Relaxed point defects in MgHg2Se2S (Cmc21)

Each is one defect in a periodic cell, named by the atoms that it adds and removes. Nearby atoms may have rearranged, and its site needn't be the most stable one. Unless it was free, the lattice is the bulk crystal's, which may come from another functional.

S in place of one Mg atom (Hg16Mg7S9Se16, charge +3, atomic moments summing to 0.7 μB), loosely relaxed in r2SCAN+rVV10:
48
Lattice="0 -7.3037 6.915 0 -7.3037 -6.915 12.6892 0 0" pbc="T T T"
Se 4.361 -6.043 -4.419
Se 2.013 -9.723 -4.335
Se 10.616 -9.697 -4.27
S 0.009 -6.192 -4.335
Se 8.372 -6.02 -4.342
Hg 4.302 -8.57 -3.65
Hg 10.669 -4.913 -3.704
Hg 8.296 -8.559 -3.59
Hg 2.103 -5.041 -3.631
Mg 12.674 -8.438 -3.466
Mg 6.341 -4.752 -3.405
Se 1.852 -12.201 -1.058
S 6.283 -12.06 -1.045
Se 4.324 -8.656 -0.969
S 0.034 -8.394 -1.041
Se 2.056 -4.911 -0.97
Se 10.654 -4.927 -1.007
S 6.341 -4.784 -0.986
Se 8.405 -1.255 -1.035
Se 4.39 -1.201 -1.023
Se 10.865 -12.288 -0.915
Se 8.37 -8.645 -0.922
S 0.005 -13.454 -0.334
Hg 4.302 -6.121 -0.194
Hg 8.391 -6.083 -0.183
Hg 4.22 -13.337 -0.141
Mg 0.008 -6.15 -0.104
Hg 8.057 -13.522 0.006
Mg 6.339 -9.888 0.039
Hg 2.065 -9.499 0.011
Hg 10.688 -9.426 -0.008
Hg 2.493 -2.547 0.038
Mg 6.384 -2.535 -0.049
Hg 10.31 -2.607 0.093
S 12.677 -6.141 2.323
S 6.327 -2.544 2.387
S 6.292 -9.882 2.453
Se 4.379 -6.092 2.491
Se 8.374 -6.012 2.511
Se 1.924 -9.754 2.601
Se 10.634 -9.661 2.598
Hg 2.115 -5.022 3.092
Hg 4.199 -8.632 3.208
Hg 8.297 -8.552 3.167
Mg 12.653 -8.301 3.347
Hg 10.642 -4.972 3.266
Mg 6.347 -4.735 3.433
S 0.01 -8.02 5.873

S in place of one Hg atom (Hg15Mg8S9Se16, charge +2), loosely relaxed in r2SCAN+rVV10:
48
Lattice="0 -7.3037 6.915 0 -7.3037 -6.915 12.6892 0 0" pbc="T T T"
Se 1.919 -9.783 -4.481
S 12.535 -6.349 -4.541
S 6.297 -9.783 -4.403
Se 10.654 -9.844 -4.426
Se 8.141 -6.095 -4.429
Se 3.998 -5.804 -4.185
Hg 10.514 -5.133 -3.733
Hg 8.498 -8.606 -3.624
Mg 12.597 -8.478 -3.49
S 2.19 -4.691 -3.452
Hg 4.132 -8.922 -3.434
Mg 6.299 -4.67 -3.389
Se 2.27 -4.733 -1.158
Se 10.649 -12.179 -1.047
S 6.369 -12.018 -1.008
Se 8.328 -8.526 -0.968
S 12.68 -8.416 -1.044
Se 10.727 -4.898 -1.048
S 6.462 -4.678 -0.977
Se 8.337 -1.242 -0.973
Se 1.878 -12.298 -0.876
Se 4.247 -8.562 -0.823
Se 4.372 -1.149 -0.772
Hg 4.273 -13.135 -0.316
Hg 1.946 -9.768 -0.258
Hg 8.483 -13.337 -0.158
Hg 10.552 -9.659 -0.169
Mg 0.081 -6.149 -0.201
Hg 1.977 -2.01 -0.198
Hg 4.627 -6.067 -0.075
Hg 8.577 -6.04 -0.115
Hg 10.534 -2.417 -0.148
Mg 12.478 -13.59 0.013
Mg 6.356 -9.815 0.011
Mg 6.386 -2.504 0.09
S 0.066 -6.356 2.256
S 6.424 -9.824 2.441
Se 10.717 -9.839 2.462
Se 8.298 -6.071 2.515
Se 4.233 -5.975 2.544
Se 2.341 -9.858 2.713
Hg 10.655 -5.11 3.207
Mg 0.033 -8.556 3.348
Hg 8.59 -8.589 3.284
Hg 1.864 -4.978 3.392
Hg 4.751 -8.341 3.528
Mg 6.327 -4.719 3.458
S 12.574 -8.422 5.763

S in place of one Hg atom (Hg15Mg8S9Se16, charge +1, atomic moments summing to 0.6 μB), loosely relaxed in r2SCAN+rVV10:
48
Lattice="0 -7.3037 6.915 0 -7.3037 -6.915 12.6892 0 0" pbc="T T T"
S 12.608 -6.328 -4.541
S 6.303 -9.775 -4.446
Se 10.653 -9.827 -4.42
Se 1.944 -9.728 -4.393
Se 8.228 -6.063 -4.381
Se 4.122 -5.828 -4.349
Hg 10.644 -5.103 -3.697
Hg 8.483 -8.586 -3.626
S 2.407 -4.578 -3.567
Hg 4.183 -8.773 -3.49
Mg 12.588 -8.441 -3.476
Mg 6.305 -4.693 -3.41
Se 10.635 -12.23 -1.001
S 6.341 -12.025 -1.006
Se 8.343 -8.567 -0.958
S 12.632 -8.431 -1.032
Se 10.67 -4.916 -0.996
S 6.389 -4.707 -0.989
Se 1.897 -12.244 -0.917
Se 4.316 -8.473 -0.875
Se 2.079 -4.886 -0.892
Se 8.359 -1.251 -0.94
Se 4.307 -1.218 -0.816
Hg 4.238 -13.223 -0.367
Hg 2.036 -9.677 -0.433
Hg 10.615 -2.397 -0.163
Hg 8.423 -13.344 -0.116
Hg 10.566 -9.72 -0.125
Mg 12.675 -6.201 -0.082
Hg 8.468 -6.054 -0.141
Hg 4.38 -5.899 -0.063
Hg 1.981 -2.321 -0.146
Mg 12.553 -13.585 0.007
Mg 6.333 -9.82 0.007
Mg 6.363 -2.508 0.041
S 6.411 -9.83 2.438
S 0.041 -6.369 2.359
Se 2.323 -9.769 2.482
Se 10.7 -9.804 2.516
Se 8.31 -6.049 2.515
Se 4.288 -5.977 2.588
Hg 10.662 -5.085 3.25
Hg 8.522 -8.565 3.313
Hg 1.929 -4.969 3.327
Mg 0.065 -8.587 3.385
Hg 4.589 -8.43 3.468
Mg 6.345 -4.695 3.464
S 12.669 -8.439 5.8

Se in place of one Mg atom (Hg16Mg7S8Se17, charge +2), loosely relaxed in r2SCAN+rVV10:
48
Lattice="0 -7.3037 6.915 0 -7.3037 -6.915 12.6892 0 0" pbc="T T T"
Se 2.028 -9.662 -4.363
Se 10.663 -9.668 -4.355
S 0.009 -6.165 -4.351
Se 4.329 -6.047 -4.387
Se 8.368 -6.039 -4.39
Hg 4.343 -8.585 -3.611
Hg 8.351 -8.577 -3.625
Hg 10.61 -4.953 -3.571
Hg 2.098 -4.923 -3.599
Mg -0.001 -8.419 -3.461
Mg 6.345 -4.761 -3.46
Se 1.961 -12.227 -1.022
Se 10.716 -12.205 -1.018
S 6.341 -12.051 -1.036
Se 8.367 -8.604 -0.954
S 0.007 -8.4 -1.038
S 6.342 -4.77 -1.034
Se 4.337 -1.255 -0.993
Se 8.354 -1.25 -0.998
Se 4.313 -8.605 -0.943
Se 2.026 -4.909 -0.941
Se 10.67 -4.894 -0.917
Se 12.663 -13.48 -0.16
Hg 4.306 -6.048 -0.169
Hg 8.39 -6.045 -0.188
Hg 4.364 -13.398 -0.103
Hg 8.323 -13.393 -0.108
Hg 2.039 -9.569 -0.064
Hg 2.209 -2.441 -0.069
Hg 10.496 -2.407 -0.067
Mg 6.34 -9.858 0.005
Hg 10.65 -9.504 -0.045
Mg 0.004 -6.182 -0.044
Mg 6.346 -2.553 -0.038
S 6.346 -9.875 2.424
S 12.687 -6.204 2.391
S 6.346 -2.559 2.394
Se 4.35 -6.051 2.513
Se 8.332 -6.054 2.5
Se 2.017 -9.698 2.555
Se 10.672 -9.717 2.564
Hg 2.075 -4.928 3.09
Hg 10.605 -4.939 3.088
Hg 4.314 -8.59 3.241
Hg 8.384 -8.588 3.235
Mg 12.683 -8.392 3.396
Mg 6.344 -4.741 3.447
S 0.002 -8.371 5.883

Se in place of one Mg atom (Hg16Mg7S8Se17, charge -2), loosely relaxed in r2SCAN+rVV10:
48
Lattice="0 -7.3037 6.915 0 -7.3037 -6.915 12.6892 0 0" pbc="T T T"
Se 0.005 -7.003 -5.793
S 6.352 -9.817 -4.524
Se 4.319 -6 -4.458
Se 8.364 -6.012 -4.47
Se 2.058 -9.783 -4.39
Se 10.667 -9.771 -4.416
S 0.007 -5.922 -3.795
Hg 4.261 -8.532 -3.673
Hg 8.465 -8.541 -3.689
Mg 0.018 -8.398 -3.594
Mg 6.349 -4.789 -3.496
Hg 10.466 -4.673 -3.539
Hg 2.225 -4.647 -3.512
S 12.682 -8.462 -1.116
S 6.332 -4.757 -1.06
S 6.321 -12.042 -1.048
Se 4.325 -8.578 -0.977
Se 8.331 -8.572 -0.994
Se 1.764 -12.395 -0.9
Se 10.891 -12.378 -0.888
Se 2.068 -4.884 -0.855
Se 10.604 -4.885 -0.869
Se 4.329 -1.229 -0.91
Se 8.342 -1.221 -0.923
Hg 2.051 -9.875 -0.433
Hg 10.611 -9.85 -0.44
Hg 4.139 -13.195 -0.274
Hg 8.511 -13.179 -0.296
Hg 10.69 -2.261 -0.181
Mg 12.68 -6.232 -0.14
Hg 4.29 -6.061 -0.118
Hg 8.382 -6.062 -0.129
Hg 1.977 -2.26 -0.137
Mg 6.332 -9.842 -0.024
Mg 6.339 -2.548 -0.042
Se 2.107 -9.571 2.324
Se 10.601 -9.578 2.324
S 12.686 -6.199 2.303
S 6.361 -9.876 2.41
Se 4.361 -6.029 2.54
Se 8.343 -6.003 2.533
Mg 0.007 -8.43 3.245
Hg 8.39 -8.534 3.334
Hg 4.338 -8.566 3.351
Hg 2.038 -4.997 3.418
Hg 10.669 -4.959 3.427
Mg 6.344 -4.703 3.43
S 0.002 -8.56 5.63

Se in place of one Mg atom (Hg16Mg7S8Se17, charge +1, atomic moments summing to 0.7 μB), relaxed in r2SCAN+rVV10:
48
Lattice="0 -7.3037 6.915 0 -7.3037 -6.915 12.6892 0 0" pbc="T T T"
S 0.003 -6.221 -4.45
Se 2.022 -9.662 -4.363
Se 10.669 -9.665 -4.358
Se 4.318 -6.026 -4.356
Se 8.372 -6.024 -4.365
Hg 4.327 -8.573 -3.616
Hg 8.367 -8.568 -3.627
Hg 1.988 -4.998 -3.609
Hg 10.702 -5.019 -3.591
Mg 6.345 -4.75 -3.457
Mg -0.001 -8.393 -3.443
S 0.006 -1.241 -1.08
Se 2.089 -12.142 -1.007
S 6.341 -12.051 -1.032
Se 10.591 -12.116 -1.008
Se 8.365 -8.592 -0.95
S 0.004 -8.376 -1.011
S 6.345 -4.744 -1.032
Se 4.339 -1.247 -0.97
Se 8.355 -1.245 -0.971
Se 4.323 -8.592 -0.941
Se 2.034 -4.916 -0.931
Se 10.662 -4.905 -0.918
Se 12.672 -13.504 -0.575
Hg 4.311 -6.041 -0.18
Hg 8.386 -6.042 -0.197
Hg 4.36 -13.381 -0.07
Hg 8.334 -13.373 -0.084
Hg 2.184 -2.434 -0.072
Hg 10.522 -2.411 -0.071
Mg 6.344 -9.854 0
Hg 2.04 -9.553 -0.044
Hg 10.651 -9.515 -0.023
Mg 0.003 -6.161 -0.001
Mg 6.346 -2.538 -0.019
S 6.346 -9.864 2.424
S 12.685 -6.198 2.435
S 6.345 -2.559 2.412
Se 4.348 -6.048 2.501
Se 8.331 -6.05 2.49
Se 2.036 -9.731 2.568
Se 10.653 -9.742 2.581
Hg 2.083 -4.92 3.178
Hg 10.593 -4.928 3.177
Hg 4.307 -8.579 3.26
Hg 8.387 -8.574 3.259
Mg 12.687 -8.431 3.377
Mg 6.342 -4.753 3.452

Se in place of one Mg atom (Hg16Mg7S8Se17, charge -1, atomic moments summing to 0.6 μB), loosely relaxed in r2SCAN+rVV10:
48
Lattice="0 -7.3037 6.915 0 -7.3037 -6.915 12.6892 0 0" pbc="T T T"
Se 12.478 -6.882 -6.008
S 6.349 -9.831 -4.516
Se 1.98 -9.629 -4.467
Se 4.351 -6.021 -4.492
Se 8.342 -6.033 -4.461
Se 10.683 -9.722 -4.414
S 12.654 -5.955 -3.943
Hg 4.261 -8.552 -3.68
Hg 8.438 -8.563 -3.663
Hg 2.238 -4.728 -3.605
Mg 12.652 -8.373 -3.454
Mg 6.337 -4.764 -3.497
Hg 10.372 -4.738 -3.406
S 6.36 -4.764 -1.06
Se 1.833 -12.321 -0.955
S 6.359 -12.053 -1.04
Se 8.395 -8.633 -0.972
S 0.016 -8.455 -1.025
Se 4.375 -8.55 -0.996
Se 10.903 -12.395 -0.901
Se 2.058 -4.917 -0.931
Se 4.334 -1.235 -0.925
Se 8.328 -1.222 -0.92
Se 10.597 -4.95 -0.795
Hg 2.137 -9.827 -0.371
Hg 4.171 -13.206 -0.304
Hg 8.523 -13.202 -0.267
Hg 10.671 -9.86 -0.283
Hg 2.002 -2.327 -0.251
Hg 10.622 -2.328 -0.229
Mg 0.019 -6.224 -0.074
Hg 8.329 -6.136 -0.099
Hg 4.3 -6.035 -0.136
Mg 6.352 -9.85 -0.022
Mg 6.334 -2.559 -0.034
S 6.346 -9.849 2.412
Se 10.616 -9.653 2.421
Se 2.093 -9.594 2.359
S 0.055 -6.178 2.351
Se 4.345 -5.986 2.52
Se 8.373 -6.007 2.562
Hg 4.317 -8.526 3.332
Hg 8.382 -8.547 3.329
Mg 0.01 -8.417 3.265
Hg 10.715 -4.929 3.342
Hg 2.076 -4.837 3.374
Mg 6.355 -4.715 3.442
S 12.65 -8.585 5.652

Se in place of one Hg atom (Hg15Mg8S8Se17, charge +2), relaxed in r2SCAN+rVV10:
48
Lattice="0 -7.3037 6.915 0 -7.3037 -6.915 12.6892 0 0" pbc="T T T"
S 12.506 -6.305 -4.496
Se 8.142 -6.129 -4.454
Se 1.96 -9.761 -4.442
S 6.314 -9.797 -4.434
Se 10.682 -9.804 -4.436
Se 4.104 -5.944 -4.288
Hg 10.396 -5.058 -3.676
Hg 8.499 -8.636 -3.605
Hg 4.2 -8.818 -3.479
Mg 12.635 -8.47 -3.473
Se 2.082 -4.797 -3.515
Mg 6.275 -4.71 -3.412
Se 2.239 -4.781 -1.068
Se 10.685 -12.166 -1.025
S 6.389 -12.019 -1.022
Se 8.314 -8.525 -0.959
S 12.687 -8.408 -1.03
Se 10.737 -4.893 -1.023
S 6.443 -4.697 -1
Se 8.309 -1.237 -0.994
Se 1.949 -12.282 -0.856
Se 4.249 -8.582 -0.845
Se 4.337 -1.205 -0.828
Hg 4.341 -13.222 -0.313
Hg 8.51 -13.33 -0.185
Hg 1.944 -9.746 -0.177
Hg 10.555 -9.632 -0.183
Mg 0.085 -6.152 -0.155
Hg 10.502 -2.394 -0.165
Hg 1.95 -2.063 -0.157
Hg 4.636 -6.117 -0.062
Hg 8.561 -6.02 -0.129
Mg 12.544 -13.553 0.019
Mg 6.334 -9.828 0.01
Mg 6.36 -2.516 0.062
S 0.044 -6.318 2.293
S 6.424 -9.851 2.44
Se 10.739 -9.816 2.461
Se 8.31 -6.066 2.508
Se 4.235 -5.965 2.549
Se 2.28 -9.757 2.649
Hg 10.649 -5.074 3.221
Hg 8.588 -8.592 3.259
Mg 0.033 -8.511 3.38
Hg 1.852 -4.959 3.427
Mg 6.327 -4.723 3.449
Hg 4.724 -8.351 3.461
S 12.572 -8.403 5.801

Se in place of one Hg atom (Hg15Mg8S8Se17, charge +1, atomic moments summing to 0.7 μB), relaxed in r2SCAN+rVV10:
48
Lattice="0 -7.3037 6.915 0 -7.3037 -6.915 12.6892 0 0" pbc="T T T"
S 6.325 -9.873 -4.48
S 12.607 -6.305 -4.519
Se 2.055 -9.735 -4.357
Se 10.701 -9.746 -4.417
Se 8.28 -6.103 -4.445
Se 4.186 -5.987 -4.297
Hg 8.434 -8.641 -3.664
Hg 10.543 -5.023 -3.659
Hg 4.333 -8.536 -3.604
Mg 0.013 -8.481 -3.451
Mg 6.309 -4.787 -3.471
Se 1.624 -4.576 -3.374
Se 10.681 -12.188 -0.994
S 6.351 -12.053 -1.047
Se 8.348 -8.566 -0.986
S 0.024 -8.394 -1.012
Se 10.698 -4.919 -0.988
Se 2.149 -4.783 -0.969
S 6.411 -4.732 -1.043
Se 8.343 -1.255 -0.96
Se 2.056 -12.31 -0.887
Se 4.295 -8.604 -0.907
Se 4.331 -1.239 -0.884
Hg 2.01 -9.78 -0.262
Hg 8.441 -13.315 -0.2
Hg 10.601 -9.654 -0.175
Hg 4.482 -6.095 -0.177
Hg 8.465 -6.056 -0.153
Hg 10.578 -2.398 -0.163
Mg 0.049 -6.15 -0.08
Hg 1.983 -2.126 -0.056
Mg 12.636 -13.506 -0.032
Hg 4.409 -13.316 -0.013
Mg 6.357 -9.854 -0.018
Mg 6.35 -2.545 0.008
S 6.396 -9.892 2.414
S 0.01 -6.24 2.356
Se 10.716 -9.769 2.488
Se 8.32 -6.085 2.507
Se 4.253 -6.028 2.481
Se 2.154 -9.668 2.6
Hg 10.605 -4.997 3.242
Hg 8.487 -8.628 3.292
Hg 4.567 -8.468 3.399
Mg 12.688 -8.433 3.409
Hg 1.963 -4.963 3.383
Mg 6.302 -4.784 3.434
S 12.626 -8.399 5.838

Mg in place of one S atom (Hg16Mg9S7Se16, charge +2), loosely relaxed in r2SCAN+rVV10:
48
Lattice="0 -7.3037 6.915 0 -7.3037 -6.915 12.6892 0 0" pbc="T T T"
Se 1.927 -9.577 -4.395
Se 10.735 -9.555 -4.355
Se 8.597 -5.982 -4.253
Se 4.07 -5.991 -4.227
Hg 4.324 -8.581 -3.827
Hg 8.332 -8.556 -3.768
Hg 1.368 -5.54 -3.634
Hg 11.272 -5.484 -3.622
Mg 6.34 -4.875 -3.445
Mg 0.009 -8.438 -3.122
Se 4.565 -8.461 -1.073
S 12.659 -1.28 -1.108
Se 8.127 -8.447 -1.031
S 6.345 -4.745 -1.013
S 6.345 -12.188 -0.949
Se 1.928 -5.096 -0.88
Se 10.758 -5.082 -0.86
Se 8.422 -1.3 -0.897
Se 1.983 -12.11 -0.777
Se 10.723 -12.117 -0.769
Se 4.234 -1.295 -0.838
S 0.05 -8.561 -0.674
Hg 1.983 -2.569 -0.206
Hg 10.642 -2.555 -0.16
Hg 10.259 -9.349 -0.113
Hg 4.286 -5.927 -0.117
Hg 8.402 -5.913 -0.075
Hg 8.415 -13.416 0.034
Mg 6.351 -9.961 0.026
Mg 6.338 -2.542 -0.013
Hg 4.292 -13.383 0.061
Hg 2.658 -9.427 0.178
Mg 0 -6.281 0.351
Mg 0.029 -10.874 0.64
S 6.342 -2.665 2.435
S 6.34 -9.955 2.459
Se 10.701 -10.047 2.474
Se 1.943 -10.061 2.577
Se 4.27 -6.143 2.568
Se 8.41 -6.141 2.599
S 12.687 -6.246 2.83
Hg 8.419 -8.707 3.361
Mg 12.637 -8.664 3.382
Hg 2.231 -4.714 3.396
Hg 10.47 -4.717 3.391
Hg 4.38 -8.657 3.456
Mg 6.334 -4.886 3.513
Mg 0.011 -6.239 5.402

Mg in place of one S atom (Hg16Mg9S7Se16, charge +4), relaxed in r2SCAN+rVV10:
48
Lattice="0 -7.3037 6.915 0 -7.3037 -6.915 12.6892 0 0" pbc="T T T"
Se 4.346 -6.182 -4.455
Se 8.348 -6.17 -4.472
Se 2.021 -9.617 -4.355
Se 10.658 -9.62 -4.325
Hg 4.398 -8.721 -3.613
Hg 8.273 -8.696 -3.626
Mg 6.345 -4.897 -3.503
Hg 10.127 -4.89 -3.186
Hg 2.557 -4.849 -3.238
Mg 0.003 -9.007 -3.01
S 6.347 -4.681 -1.073
S 12.684 -1.19 -1.06
S 6.35 -12.046 -1.033
Se 4.589 -8.287 -0.997
Se 8.111 -8.293 -1.001
Se 8.429 -1.283 -0.956
Se 4.258 -1.274 -0.944
Se 1.982 -12.1 -0.765
Se 10.727 -12.111 -0.752
Se 1.922 -4.961 -0.754
Se 10.751 -4.95 -0.712
S 0.001 -8.619 -0.646
Hg 4.349 -13.365 -0.198
Hg 8.358 -13.375 -0.229
Hg 2.578 -9.489 -0.228
Hg 10.113 -9.504 -0.22
Mg 6.342 -2.485 -0.06
Hg 2.023 -2.364 -0.128
Hg 10.66 -2.339 -0.088
Mg 6.347 -9.863 0
Hg 8.341 -5.766 0.024
Hg 4.327 -5.745 -0.004
Mg 12.686 -6.342 0.292
Mg 0.009 -10.842 0.691
S 6.345 -9.978 2.415
Se 1.963 -9.903 2.426
Se 10.724 -9.939 2.436
S 6.343 -2.701 2.361
Se 4.304 -6.156 2.594
Se 8.39 -6.168 2.618
S 0.004 -6.256 2.783
Hg 4.389 -8.681 3.345
Hg 8.339 -8.712 3.325
Hg 2.23 -4.796 3.343
Hg 10.474 -4.811 3.349
Mg 12.675 -8.66 3.452
Mg 6.345 -4.865 3.462
Mg 0.012 -6.174 5.347

Mg in place of one S atom (Hg16Mg9S7Se16, charge +1, atomic moments summing to 0.6 μB), loosely relaxed in r2SCAN+rVV10:
48
Lattice="0 -7.3037 6.915 0 -7.3037 -6.915 12.6892 0 0" pbc="T T T"
Se 1.926 -9.533 -4.34
Se 10.702 -9.529 -4.27
Se 4.243 -5.99 -4.302
Se 8.448 -5.973 -4.329
Hg 4.375 -8.565 -3.898
Hg 1.423 -5.931 -3.878
Hg 8.251 -8.52 -3.81
Hg 11.181 -5.926 -3.599
Mg 6.347 -4.802 -3.448
Mg 12.676 -8.335 -3.075
Se 4.537 -8.412 -1.107
S 12.657 -1.271 -1.076
S 6.358 -12.106 -1.021
Se 8.143 -8.391 -1.05
S 6.344 -4.734 -1.008
Se 1.864 -5.068 -0.941
Se 8.44 -1.294 -0.913
Se 2.003 -12.116 -0.761
Se 10.741 -12.106 -0.759
Se 10.789 -5.022 -0.812
Se 4.2 -1.304 -0.834
S 0.04 -8.557 -0.617
Hg 4.204 -5.823 -0.158
Hg 8.445 -5.83 -0.063
Hg 1.936 -2.609 -0.119
Mg 6.34 -2.516 -0.061
Hg 4.36 -13.369 -0.005
Hg 8.399 -13.385 -0.039
Mg 6.345 -9.887 -0.019
Hg 10.66 -2.519 -0.045
Hg 10.193 -9.253 0.072
Hg 2.763 -9.325 0.353
Mg 0.01 -6.266 0.406
Mg 0.049 -10.793 0.559
S 6.334 -9.893 2.425
S 6.343 -2.729 2.384
Se 10.733 -10.155 2.512
Se 4.246 -6.164 2.546
Se 1.917 -10.158 2.601
Se 8.427 -6.187 2.61
S 0.007 -6.262 2.875
Hg 8.516 -8.79 3.339
Mg 12.636 -8.691 3.416
Hg 2.302 -4.651 3.44
Hg 10.425 -4.696 3.411
Hg 4.307 -8.693 3.462
Mg 6.333 -4.944 3.464
Mg 0.024 -6.225 5.409

Mg in place of one Se atom (Hg16Mg9S8Se15, charge +2), loosely relaxed in r2SCAN+rVV10:
48
Lattice="0 -7.3037 6.915 0 -7.3037 -6.915 12.6892 0 0" pbc="T T T"
Se 2.069 -9.579 -4.57
Se 7.951 -6.282 -4.549
S 0.076 -6.082 -4.41
Se 10.682 -9.59 -4.343
Hg 10.347 -5.867 -4.218
Se 4.052 -5.837 -4.208
Hg 4.344 -8.384 -3.697
Hg 8.295 -8.815 -3.455
Mg 0.096 -8.391 -3.452
Mg 6.256 -4.688 -3.474
Mg 12.593 -3.933 -3.202
Hg 2.75 -4.77 -2.067
Se 10.88 -4.773 -1.263
S 6.273 -11.998 -1.046
Se 4.242 -8.594 -0.97
S 0.128 -8.385 -1.022
S 6.428 -4.677 -1.026
Se 8.429 -1.306 -0.993
S 0.103 -1.183 -1.043
Se 10.692 -12.299 -0.874
Se 1.984 -12.127 -0.913
Se 8.498 -8.564 -0.847
Se 4.293 -1.218 -0.772
Hg 8.29 -13.36 -0.408
Hg 2.08 -2.806 -0.268
Hg 8.518 -5.985 -0.234
Hg 4.219 -13.251 -0.105
Hg 10.823 -9.769 -0.106
Hg 10.684 -2.337 -0.064
Mg 0.094 -13.581 0.003
Mg 6.345 -9.776 -0.021
Hg 4.76 -6.261 0.012
Mg 6.385 -2.462 0.032
Mg 12.341 -6.317 0.069
Hg 2.061 -9.695 0.195
S 6.326 -9.789 2.423
S 0.046 -5.965 2.385
Se 8.438 -6.015 2.454
S 6.255 -2.604 2.458
Se 10.796 -9.727 2.565
Se 4.231 -6.076 2.552
Se 1.921 -9.743 2.792
Hg 8.459 -8.596 3.249
Mg 12.685 -8.113 3.427
Mg 6.315 -4.838 3.42
Hg 10.639 -4.825 3.378
Hg 2.111 -4.652 3.381
Hg 4.346 -8.57 3.511

Mg in place of one Se atom (Hg16Mg9S8Se15, charge +4), relaxed in r2SCAN+rVV10:
48
Lattice="0 -7.3037 6.915 0 -7.3037 -6.915 12.6892 0 0" pbc="T T T"
S 6.384 -9.838 -4.469
S 12.517 -6.317 -4.511
Se 8.545 -6.3 -4.436
Se 4.429 -5.995 -4.366
Se 10.783 -9.922 -4.287
Se 2.139 -9.587 -4.195
Hg 1.956 -5.246 -4.246
Hg 10.554 -4.797 -3.694
Hg 8.546 -8.836 -3.562
Mg 6.735 -4.883 -3.565
Hg 4.523 -8.504 -3.462
Mg 12.669 -8.471 -3.356
Mg 4.304 -3.486 -2.754
S 5.98 -4.6 -1.247
Se 10.553 -12.206 -0.972
S 6.318 -12.107 -0.991
Se 10.673 -4.824 -0.991
S 12.502 -1.176 -1
Se 1.902 -12.28 -0.883
Se 8.183 -8.643 -0.924
S 12.687 -8.471 -0.925
Se 4.166 -1.362 -0.922
Se 8.273 -1.311 -0.945
Se 4.208 -8.718 -0.839
Hg 8.368 -13.4 -0.169
Hg 4.243 -13.26 -0.236
Hg 10.506 -9.696 -0.215
Hg 8.69 -6.235 -0.158
Mg 12.477 -13.544 -0.058
Hg 4.797 -6.398 -0.018
Mg 6.285 -2.532 0.043
Mg 6.236 -9.956 0.143
Hg 1.923 -9.794 0.085
Hg 10.422 -2.342 0.084
Mg 12.217 -6.427 0.182
Hg 1.794 -1.813 0.248
Se 8.157 -6.122 2.433
Se 4.144 -5.659 2.412
Se 10.632 -9.633 2.469
S 12.629 -6.346 2.524
S 6.155 -9.891 2.594
Se 2.198 -9.834 2.799
Hg 8.366 -8.613 3.346
Hg 10.431 -5.204 3.326
Hg 4.343 -7.94 3.407
Hg 1.678 -4.777 3.362
Mg 0.033 -8.582 3.51
Mg 6.299 -4.7 3.495

Mg in place of one Se atom (Hg16Mg9S8Se15, charge -2), relaxed in r2SCAN+rVV10:
48
Lattice="0 -7.3037 6.915 0 -7.3037 -6.915 12.6892 0 0" pbc="T T T"
S 12.493 -6.496 -4.703
Se 10.779 -9.832 -4.49
Se 8.277 -6.131 -4.495
Se 4.123 -5.916 -4.191
Se 2.264 -9.598 -4.035
Hg 8.518 -8.693 -3.762
Hg 10.62 -5.122 -3.731
Mg 6.31 -4.815 -3.478
Mg 0.059 -8.516 -3.415
Hg 4.573 -8.355 -3.321
Hg 1.339 -5.198 -2.678
Mg 2.132 -2.655 -1.562
Se 10.667 -12.248 -1.09
S 6.468 -4.748 -1.077
S 6.22 -12.083 -1.047
Se 8.389 -8.7 -1.041
S 0.098 -8.414 -0.958
Se 10.575 -5.012 -1.038
Se 4.299 -1.344 -0.905
Se 8.465 -1.286 -0.929
Se 2.042 -12.276 -0.738
Se 4.413 -8.225 -0.669
Hg 3.697 -4.878 -0.503
Hg 8.362 -13.293 -0.275
Hg 2.341 -9.703 -0.282
Hg 10.83 -2.454 -0.317
Mg 12.62 -13.614 -0.156
Hg 10.704 -9.707 -0.203
Hg 8.311 -6.181 -0.194
Mg 0.069 -6.072 -0.218
Mg 6.29 -9.848 -0.046
Mg 6.403 -2.578 -0.047
Hg 4.336 -13.516 0.163
Hg 1.094 -3.686 0.774
S 0.173 -6.22 2.301
Se 4.343 -6.033 2.301
S 6.384 -9.913 2.394
S 6.352 -2.577 2.42
Se 10.699 -9.81 2.467
Se 8.34 -6.124 2.511
Se 2.175 -9.867 2.687
Hg 10.719 -5.123 3.105
Mg 0.09 -8.468 3.156
Hg 8.432 -8.684 3.309
Hg 4.415 -8.43 3.298
Mg 6.284 -4.811 3.419
Hg 2.398 -4.885 3.586
S 0.125 -8.441 5.602

Mg in place of one Se atom (Hg16Mg9S8Se15, charge -1, atomic moments summing to 0.6 μB), relaxed in r2SCAN+rVV10:
48
Lattice="0 -7.3037 6.915 0 -7.3037 -6.915 12.6892 0 0" pbc="T T T"
Se 10.783 -9.766 -4.47
S 12.669 -6.329 -4.5
Se 8.344 -6.093 -4.486
Se 4.269 -6.015 -4.331
Se 2.209 -9.612 -4.068
Hg 8.501 -8.65 -3.739
Hg 10.64 -5.05 -3.693
Mg 6.351 -4.797 -3.5
Mg 0.05 -8.476 -3.379
Hg 4.56 -8.464 -3.392
Hg 1.887 -5.319 -2.813
Mg 2.04 -2.547 -1.585
S 6.249 -12.098 -1.098
S 6.343 -4.761 -1.081
Se 10.699 -12.247 -1.002
Se 8.389 -8.647 -1.035
Se 10.609 -4.988 -1
Se 4.263 -1.42 -0.977
S 0.082 -8.398 -0.927
Se 8.427 -1.284 -0.941
Se 2.06 -12.267 -0.715
Se 4.418 -8.31 -0.737
Hg 3.672 -5.345 -0.548
Hg 8.366 -13.297 -0.275
Hg 2.283 -9.68 -0.307
Hg 10.769 -2.431 -0.283
Hg 10.657 -9.702 -0.162
Hg 8.28 -6.112 -0.212
Mg 6.327 -9.879 -0.069
Mg 0.041 -6.108 -0.118
Mg 6.372 -2.577 -0.062
Hg 4.352 -13.557 -0.006
Mg 12.666 -13.575 -0.004
Hg 1.205 -3.746 0.709
Se 4.27 -6.017 2.297
S 6.359 -9.901 2.368
S 0.13 -6.162 2.367
S 6.388 -2.593 2.393
Se 10.656 -9.757 2.499
Se 8.358 -6.089 2.487
Se 2.06 -9.872 2.701
Hg 4.34 -8.47 3.193
Mg 0.009 -8.405 3.231
Hg 10.681 -5.035 3.208
Hg 8.377 -8.633 3.296
Mg 6.281 -4.828 3.369
Hg 2.302 -4.892 3.604
S 0.066 -8.377 5.686
